Relaxed point defects in HoCo2P2 (I4/mmm)

Each is one defect in a periodic cell, named by the atoms that it adds and removes. Nearby atoms may have rearranged, and its site needn't be the most stable one. Unless it was free, the lattice is the bulk crystal's, which may come from another functional.

One interstitial H atom (Co16HHo8P16, net moment 0.1 μB), relaxed in r2SCAN with the lattice free:
41
Lattice="7.6659 0 0 3.833 3.8408 -9.2481 15.3319 15.3633 -18.4963" pbc="T T T"
Ho 17.267 17.267 -23.14
Ho 21.1 17.258 -23.141
P 15.352 15.353 -21.95
P 19.182 15.353 -21.95
Co 17.267 15.353 -20.823
Co 21.1 15.353 -20.762
P 13.434 13.337 -19.724
P 17.267 13.427 -19.701
H 21.1 15.353 -19.236
Ho 15.41 15.354 -18.495
Ho 19.123 15.353 -18.495
P 13.434 13.426 -17.331
P 17.267 13.43 -17.318
Co 13.434 11.513 -16.212
Co 17.267 11.513 -16.199
Co 15.348 13.431 -16.202
Co 19.185 13.431 -16.202
P 11.519 11.513 -15.074
P 15.349 11.513 -15.074
Ho 9.601 9.608 -13.893
Ho 13.434 9.6 -13.891
P 7.67 7.672 -12.729
P 11.531 7.672 -12.729
Co 9.601 7.672 -11.645
Co 13.434 7.672 -11.588
Co 11.51 9.59 -11.577
Co 15.357 9.59 -11.577
P 5.768 5.757 -10.453
P 9.601 5.848 -10.476
Ho 7.674 7.672 -9.266
Ho 11.527 7.672 -9.266
P 5.768 5.755 -8.069
P 9.601 5.758 -8.083
Co 9.601 3.831 -6.968
Co 7.686 5.754 -6.954
Co 11.515 5.754 -6.954
Co 5.768 3.831 -6.93
P 3.844 3.831 -5.832
P 7.691 3.831 -5.832
Co 3.858 1.913 -2.329
Co 7.677 1.913 -2.329
